Relaxed structures from a DFT study of Br in place of one Ni atom 4.0 Å below the Ni/Si-terminated NiSi(111) surface; axes b < a < c

They can include metastable forms, forms that only their symmetry keeps from distorting, and reference structures, such as a clean host or a free molecule. Many lattices were held, and may come from another functional. Learned potentials proposed many of the starting structures, and made any amorphous part.

A slab (1 Br, 35 Ni and 40 Si atoms), relaxed in rev-vdW-DF2 with the first 26 atoms held:
76
Lattice="10.154 0 0 -0.47 7.5943 0 0 0 24.3" pbc="T T F"
Si 8.977 0.833 5.5
Si 3.665 4.63 5.5
Ni 1.128 0.699 5.714
Ni 5.97 4.496 5.714
Si 5.958 2.223 5.849
Si 0.646 6.02 5.849
Si 3.379 1.497 5.925
Si 8.221 5.294 5.925
Ni 8.209 3.022 6.06
Ni 2.897 6.819 6.06
Si 0.36 2.887 6.274
Si 5.202 6.684 6.274
Ni 7.278 0.711 7.01
Ni 1.966 4.508 7.01
Ni 4.285 3.147 7.279
Ni 9.127 6.944 7.279
Si 1.049 0.97 8.015
Si 5.891 4.768 8.015
Ni 3.354 0.836 8.229
Ni 8.196 4.633 8.229
Si 5.605 1.635 8.44
Si 8.184 2.361 8.365
Si 0.293 5.432 8.44
Si 2.872 6.158 8.365
Ni 0.281 3.159 8.575
Ni 5.123 6.956 8.575
Si 2.587 3.024 8.771
Si 7.428 6.812 8.778
Ni 9.499 0.856 9.543
Ni 4.193 4.65 9.557
Ni 6.486 3.292 9.805
Ni 1.185 7.094 9.797
Si 3.252 1.14 10.517
Si 8.079 4.919 10.535
Ni 0.249 4.796 10.747
Ni 5.565 1.003 10.753
Si 7.813 1.79 10.947
Si 0.219 2.526 10.882
Si 2.503 5.578 10.942
Si 5.075 6.318 10.894
Ni 2.473 3.304 11.085
Ni 7.321 7.101 11.092
Si 4.79 3.181 11.342
Si 9.634 6.971 11.301
Ni 1.547 1.005 12.027
Ni 6.381 4.797 12.065
Ni 8.686 3.455 12.306
Ni 3.386 7.259 12.275
Si 5.439 1.304 13.074
Si 0.133 5.081 13.059
Ni 7.754 1.144 13.212
Ni 2.438 4.937 13.229
Si 10.013 1.923 13.428
Si 2.416 2.676 13.402
Si 7.239 6.478 13.408
Si 4.682 5.741 13.474
Ni 9.512 7.252 13.592
Ni 4.711 3.469 13.661
Si 1.689 7.121 13.786
Si 7.019 3.303 13.958
Ni 3.728 1.193 14.564
Ni 8.554 4.977 14.553
Ni 0.702 3.595 14.813
Ni 5.513 7.426 14.832
Si 7.704 1.113 15.599
Si 2.197 5.196 15.617
Ni 9.988 1.321 15.671
Ni 4.605 5.216 15.729
Si 1.98 2.076 16.028
Si 4.177 3.068 15.952
Si 8.827 3.264 16.024
Si 6.863 5.869 15.959
Si 9.342 6.678 15.954
Ni 1.386 7.389 15.986
Si 3.642 7.204 16.274
Br 8.466 3.724 18.222

A slab (1 Br, 35 Ni and 40 Si atoms), relaxed in rev-vdW-DF2 with the first 26 atoms held:
76
Lattice="10.154 0 0 -0.47 7.5943 0 0 0 24.3" pbc="T T F"
Si 8.977 0.833 5.5
Si 3.665 4.63 5.5
Ni 1.128 0.699 5.714
Ni 5.97 4.496 5.714
Si 5.958 2.223 5.849
Si 0.646 6.02 5.849
Si 3.379 1.497 5.925
Si 8.221 5.294 5.925
Ni 8.209 3.022 6.06
Ni 2.897 6.819 6.06
Si 0.36 2.887 6.274
Si 5.202 6.684 6.274
Ni 7.278 0.711 7.01
Ni 1.966 4.508 7.01
Ni 4.285 3.147 7.279
Ni 9.127 6.944 7.279
Si 1.049 0.97 8.015
Si 5.891 4.768 8.015
Ni 3.354 0.836 8.229
Ni 8.196 4.633 8.229
Si 5.605 1.635 8.44
Si 8.184 2.361 8.365
Si 0.293 5.432 8.44
Si 2.872 6.158 8.365
Ni 0.281 3.159 8.575
Ni 5.123 6.956 8.575
Si 2.587 3.026 8.77
Si 7.43 6.816 8.779
Ni 9.5 0.857 9.553
Ni 4.196 4.652 9.561
Ni 6.493 3.289 9.809
Ni 1.195 7.092 9.802
Si 3.257 1.145 10.515
Si 8.095 4.92 10.52
Ni 5.567 1.01 10.746
Ni 0.258 4.802 10.75
Si 0.227 2.531 10.873
Si 5.076 6.333 10.878
Si 7.807 1.778 10.99
Si 2.507 5.578 10.973
Ni 2.48 3.309 11.085
Ni 7.335 7.096 11.096
Si 9.644 6.967 11.304
Si 4.79 3.176 11.353
Ni 1.553 1.01 12.02
Ni 6.384 4.8 12.026
Ni 8.699 3.464 12.294
Ni 3.393 7.273 12.277
Si 5.474 1.31 13.07
Si 0.167 5.091 13.073
Ni 7.795 1.166 13.326
Ni 2.477 4.941 13.287
Si -0.102 1.934 13.408
Si 2.43 2.673 13.398
Si 4.702 5.728 13.408
Si 7.26 6.457 13.409
Ni 9.509 7.265 13.592
Ni 4.729 3.451 13.697
Si 1.694 7.142 13.801
Si 6.996 3.359 13.852
Ni 3.752 1.201 14.558
Ni 8.59 4.983 14.599
Ni 0.718 3.582 14.807
Ni 5.522 7.401 14.75
Ni 4.56 5.206 15.639
Si 7.842 0.718 15.74
Ni 10.067 1.275 15.678
Si 8.685 3.029 15.698
Si 2.177 5.198 15.664
Si 9.511 6.608 15.938
Si 2.043 2.121 16.04
Si 4.245 3.045 16.041
Si 6.804 5.771 15.955
Ni 1.479 7.424 16.02
Si 3.713 7.208 16.219
Br 5.484 2.357 17.866

A slab (1 Br, 35 Ni and 40 Si atoms), relaxed in rev-vdW-DF2 with the first 26 atoms held:
76
Lattice="10.154 0 0 -0.47 7.5943 0 0 0 24.3" pbc="T T F"
Si 8.977 0.833 5.5
Si 3.665 4.63 5.5
Ni 1.128 0.699 5.714
Ni 5.97 4.496 5.714
Si 5.958 2.223 5.849
Si 0.646 6.02 5.849
Si 3.379 1.497 5.925
Si 8.221 5.294 5.925
Ni 8.209 3.022 6.06
Ni 2.897 6.819 6.06
Si 0.36 2.887 6.274
Si 5.202 6.684 6.274
Ni 7.278 0.711 7.01
Ni 1.966 4.508 7.01
Ni 4.285 3.147 7.279
Ni 9.127 6.944 7.279
Si 1.049 0.97 8.015
Si 5.891 4.768 8.015
Ni 3.354 0.836 8.229
Ni 8.196 4.633 8.229
Si 5.605 1.635 8.44
Si 8.184 2.361 8.365
Si 0.293 5.432 8.44
Si 2.872 6.158 8.365
Ni 0.281 3.159 8.575
Ni 5.123 6.956 8.575
Si 2.589 3.024 8.77
Si 7.429 6.82 8.782
Ni 9.5 0.851 9.556
Ni 4.201 4.647 9.557
Ni 6.5 3.29 9.805
Ni 1.169 7.089 9.812
Si 3.247 1.142 10.51
Si 8.089 4.939 10.523
Ni 5.563 0.996 10.741
Ni 0.253 4.809 10.771
Si 0.229 2.534 10.865
Si 2.515 5.581 10.922
Si 5.08 6.318 10.881
Si 7.803 1.768 10.97
Ni 2.483 3.308 11.083
Ni 7.318 7.099 11.11
Si 4.797 3.161 11.323
Si 9.632 6.983 11.37
Ni 1.547 1.022 12.024
Ni 6.379 4.802 12.036
Ni 8.669 3.464 12.278
Ni 3.409 7.253 12.256
Si 5.466 1.271 13.076
Si 0.083 5.055 13.099
Ni 2.406 4.935 13.19
Ni 7.78 1.126 13.301
Si 10.014 1.976 13.372
Si 2.395 2.682 13.42
Si 7.301 6.463 13.418
Si 4.689 5.727 13.467
Ni 4.667 3.447 13.605
Si 1.705 7.105 13.725
Ni 9.548 7.283 13.703
Si 7.004 3.291 13.827
Ni 3.703 1.161 14.516
Ni 8.527 4.93 14.607
Ni 0.695 3.521 14.912
Ni 5.533 7.391 14.871
Si 2.26 5.142 15.539
Si 9.896 1.211 15.666
Si 7.437 1.459 15.704
Ni 4.524 5.176 15.712
Si 6.776 5.79 15.86
Ni 1.204 7.408 15.865
Si 4.414 2.927 15.997
Ni 6.542 3.553 15.978
Si 2.127 2.078 16.099
Si -0.097 5.487 16.159
Si 3.544 7.213 16.25
Br 9.66 5.133 18.372

A slab (1 Br, 35 Ni and 40 Si atoms), relaxed in rev-vdW-DF2 with the first 26 atoms held:
76
Lattice="10.154 0 0 -0.47 7.5943 0 0 0 24.3" pbc="T T F"
Si 8.977 0.833 5.5
Si 3.665 4.63 5.5
Ni 1.128 0.699 5.714
Ni 5.97 4.496 5.714
Si 5.958 2.223 5.849
Si 0.646 6.02 5.849
Si 3.379 1.497 5.925
Si 8.221 5.294 5.925
Ni 8.209 3.022 6.06
Ni 2.897 6.819 6.06
Si 0.36 2.887 6.274
Si 5.202 6.684 6.274
Ni 7.278 0.711 7.01
Ni 1.966 4.508 7.01
Ni 4.285 3.147 7.279
Ni 9.127 6.944 7.279
Si 1.049 0.97 8.015
Si 5.891 4.768 8.015
Ni 3.354 0.836 8.229
Ni 8.196 4.633 8.229
Si 5.605 1.635 8.44
Si 8.184 2.361 8.365
Si 0.293 5.432 8.44
Si 2.872 6.158 8.365
Ni 0.281 3.159 8.575
Ni 5.123 6.956 8.575
Si 2.582 3.019 8.769
Si 7.43 6.821 8.774
Ni 4.196 4.644 9.54
Ni 9.502 0.858 9.56
Ni 6.506 3.294 9.806
Ni 1.164 7.095 9.807
Si 3.216 1.135 10.526
Si 8.099 4.93 10.524
Ni 5.546 1.003 10.71
Ni 0.256 4.797 10.759
Si 0.199 2.517 10.935
Si 2.511 5.578 10.905
Si 5.072 6.322 10.864
Si 7.799 1.769 10.997
Ni 2.458 3.292 11.088
Ni 7.309 7.104 11.09
Si 4.786 3.175 11.301
Si 9.624 6.99 11.351
Ni 6.385 4.816 12.029
Ni 1.522 1.021 12.073
Ni 8.687 3.451 12.302
Ni 3.389 7.253 12.251
Si 5.455 1.3 13.011
Si 0.117 5.075 13.068
Ni 2.409 4.93 13.157
Ni 7.772 1.168 13.383
Si 4.647 5.689 13.401
Si 7.302 6.508 13.386
Si 2.351 2.685 13.457
Ni 4.659 3.447 13.589
Si 9.962 1.935 13.65
Ni 9.551 7.243 13.653
Si 6.982 3.363 13.798
Si 1.701 7.121 13.773
Ni 3.74 1.186 14.515
Ni 8.554 4.986 14.533
Ni 5.471 7.36 14.7
Ni 0.696 3.645 14.94
Si 2.37 5.161 15.504
Si 6.98 1.468 15.658
Ni 4.652 5.161 15.704
Si 6.834 5.888 15.867
Si 4.464 2.947 15.999
Ni 6.729 3.636 16.038
Ni 1.562 7.4 15.961
Si 2.074 2.086 16.052
Si -0.047 5.832 16.095
Si 3.781 7.216 16.277
Si 9.049 3.754 16.545
Br 8.219 0 17.432

A slab (1 Br, 35 Ni and 40 Si atoms), relaxed in rev-vdW-DF2 with the first 26 atoms held:
76
Lattice="10.154 0 0 -0.47 7.5943 0 0 0 24.3" pbc="T T F"
Si 8.977 0.833 5.5
Si 3.665 4.63 5.5
Ni 1.128 0.699 5.714
Ni 5.97 4.496 5.714
Si 5.958 2.223 5.849
Si 0.646 6.02 5.849
Si 3.379 1.497 5.925
Si 8.221 5.294 5.925
Ni 8.209 3.022 6.06
Ni 2.897 6.819 6.06
Si 0.36 2.887 6.274
Si 5.202 6.684 6.274
Ni 7.278 0.711 7.01
Ni 1.966 4.508 7.01
Ni 4.285 3.147 7.279
Ni 9.127 6.944 7.279
Si 1.049 0.97 8.015
Si 5.891 4.768 8.015
Ni 3.354 0.836 8.229
Ni 8.196 4.633 8.229
Si 5.605 1.635 8.44
Si 8.184 2.361 8.365
Si 0.293 5.432 8.44
Si 2.872 6.158 8.365
Ni 0.281 3.159 8.575
Ni 5.123 6.956 8.575
Si 2.583 3.022 8.774
Si 7.427 6.818 8.769
Ni 9.508 0.854 9.55
Ni 4.188 4.639 9.55
Ni 6.472 3.294 9.804
Ni 1.194 7.094 9.815
Si 3.255 1.154 10.518
Si 8.071 4.94 10.513
Ni 0.236 4.803 10.733
Ni 5.571 1.022 10.811
Si 7.816 1.788 10.912
Si 0.213 2.529 10.898
Si 5.058 6.33 10.871
Si 2.486 5.543 10.954
Ni 2.454 3.296 11.095
Ni 7.311 7.097 11.078
Si 9.636 6.977 11.32
Si 4.778 3.189 11.361
Ni 6.37 4.821 12.037
Ni 1.55 1.04 12.056
Ni 3.351 7.248 12.221
Ni 8.683 3.472 12.258
Ni 7.656 1.132 13.132
Si 0.174 5.06 13.065
Si 5.238 1.267 13.214
Ni 2.487 4.932 13.291
Si 2.546 2.625 13.441
Si 4.701 5.794 13.43
Si 7.271 6.47 13.398
Si 9.937 1.965 13.481
Ni 9.516 7.282 13.6
Ni 4.719 3.49 13.667
Si 1.672 7.132 13.742
Si 7.003 3.303 13.777
Ni 8.596 4.967 14.53
Ni 0.743 3.623 14.845
Ni 5.622 7.44 14.833
Si 7.669 1.361 15.491
Ni 9.973 1.388 15.722
Si 2.208 5.246 15.709
Ni 4.578 5.332 15.681
Si 2.13 2.012 15.816
Ni 1.36 7.39 15.937
Si 3.61 7.403 15.908
Si 4.188 3.198 16.011
Ni 6.669 3.609 15.965
Si 6.933 5.907 15.996
Si 9.298 6.732 15.976
Si 9.007 3.395 16.239
Br 5.466 2.552 17.96

A slab (1 Br, 35 Ni and 40 Si atoms), relaxed in rev-vdW-DF2 with the first 26 atoms held:
76
Lattice="10.154 0 0 -0.47 7.5943 0 0 0 24.3" pbc="T T F"
Si 8.977 0.833 5.5
Si 3.665 4.63 5.5
Ni 1.128 0.699 5.714
Ni 5.97 4.496 5.714
Si 5.958 2.223 5.849
Si 0.646 6.02 5.849
Si 3.379 1.497 5.925
Si 8.221 5.294 5.925
Ni 8.209 3.022 6.06
Ni 2.897 6.819 6.06
Si 0.36 2.887 6.274
Si 5.202 6.684 6.274
Ni 7.278 0.711 7.01
Ni 1.966 4.508 7.01
Ni 4.285 3.147 7.279
Ni 9.127 6.944 7.279
Si 1.049 0.97 8.015
Si 5.891 4.768 8.015
Ni 3.354 0.836 8.229
Ni 8.196 4.633 8.229
Si 5.605 1.635 8.44
Si 8.184 2.361 8.365
Si 0.293 5.432 8.44
Si 2.872 6.158 8.365
Ni 0.281 3.159 8.575
Ni 5.123 6.956 8.575
Si 2.595 3.032 8.803
Si 7.429 6.799 8.787
Ni 9.516 0.838 9.603
Ni 4.198 4.656 9.568
Ni 6.515 3.295 9.819
Ni 1.157 7.086 9.836
Si 3.217 1.135 10.537
Si 8.088 4.941 10.502
Ni 5.536 0.99 10.775
Si 7.725 1.616 10.772
Si 0.426 2.493 10.761
Ni 0.266 4.777 10.82
Si 5.015 6.339 10.907
Si 2.503 5.59 10.974
Ni 2.533 3.315 11.168
Ni 7.304 7.029 11.157
Si 4.83 3.151 11.329
Si 9.626 6.894 11.399
Ni 6.288 4.846 12.03
Ni 1.513 1.003 12.107
Ni 3.359 7.3 12.303
Br 8.442 2.955 12.723
Si 5.505 1.257 13.148
Si 0.245 5.076 13.239
Ni 2.515 4.915 13.286
Ni 7.756 0.897 13.447
Si 2.459 2.636 13.482
Si 4.652 5.825 13.519
Si 7.379 6.314 13.499
Ni 4.636 3.435 13.586
Ni 9.57 7.157 13.708
Si 0.125 1.744 13.849
Si 1.755 7.08 13.888
Si 6.599 4.144 14.344
Ni 3.822 1.14 14.632
Ni 8.743 5.024 14.943
Ni 0.835 3.588 15.012
Ni 5.68 7.374 14.977
Ni 4.785 5.092 15.706
Si 2.401 5.154 15.704
Si 7.687 1.377 15.787
Ni -0.07 1.357 16.033
Si 4.659 2.84 16.045
Si 2.223 2.102 16.138
Ni 1.585 7.409 16.1
Si 9.562 6.734 16.158
Si 6.974 5.954 16.311
Ni 6.863 3.53 16.393
Si 3.831 7.124 16.376
Si 9.146 3.351 16.539

A slab (1 Br, 35 Ni and 40 Si atoms), relaxed in rev-vdW-DF2 with the first 26 atoms held:
76
Lattice="10.154 0 0 -0.47 7.5943 0 0 0 24.3" pbc="T T F"
Si 8.977 0.833 5.5
Si 3.665 4.63 5.5
Ni 1.128 0.699 5.714
Ni 5.97 4.496 5.714
Si 5.958 2.223 5.849
Si 0.646 6.02 5.849
Si 3.379 1.497 5.925
Si 8.221 5.294 5.925
Ni 8.209 3.022 6.06
Ni 2.897 6.819 6.06
Si 0.36 2.887 6.274
Si 5.202 6.684 6.274
Ni 7.278 0.711 7.01
Ni 1.966 4.508 7.01
Ni 4.285 3.147 7.279
Ni 9.127 6.944 7.279
Si 1.049 0.97 8.015
Si 5.891 4.768 8.015
Ni 3.354 0.836 8.229
Ni 8.196 4.633 8.229
Si 5.605 1.635 8.44
Si 8.184 2.361 8.365
Si 0.293 5.432 8.44
Si 2.872 6.158 8.365
Ni 0.281 3.159 8.575
Ni 5.123 6.956 8.575
Si 2.577 3.025 8.769
Si 7.436 6.82 8.787
Ni 4.187 4.649 9.544
Ni 9.513 0.849 9.561
Ni 6.519 3.281 9.841
Ni 1.181 7.088 9.81
Si 3.208 1.16 10.514
Si 8.088 4.873 10.539
Ni 5.535 1.018 10.706
Ni 0.221 4.816 10.777
Si 5.02 6.357 10.858
Si 7.852 1.78 11.003
Si 0.092 2.581 10.966
Si 2.484 5.562 10.958
Ni 2.419 3.306 11.085
Ni 7.309 7.091 11.099
Si 4.745 3.178 11.315
Si 9.617 6.948 11.312
Ni 1.502 1.023 12.014
Ni 6.278 4.857 11.956
Ni 3.325 7.265 12.266
Si 5.36 1.269 12.985
Si 0.089 5.056 13.101
Ni 7.727 1.067 13.289
Ni 2.398 4.966 13.279
Si 9.963 1.949 13.405
Si 2.38 2.678 13.41
Si 4.642 5.744 13.391
Si 7.234 6.428 13.422
Ni 4.568 3.461 13.622
Ni 9.467 7.265 13.586
Br 7.205 3.342 13.732
Si 1.626 7.169 13.791
Ni 3.732 1.216 14.576
Ni 5.469 7.458 14.698
Ni 0.653 3.61 14.832
Ni 8.625 5.066 14.788
Si 2.132 5.289 15.618
Ni 4.511 5.275 15.63
Ni 9.961 1.348 15.722
Si 7.803 0.705 15.889
Si 2.038 2.183 16.024
Si 4.26 3.114 16.012
Si 6.752 5.912 15.997
Si 9.61 6.671 15.964
Ni 1.509 7.521 16.014
Ni 6.599 3.686 16.13
Si 8.895 3.27 16.253
Si 3.753 7.275 16.379
Si 5.769 1.445 16.825
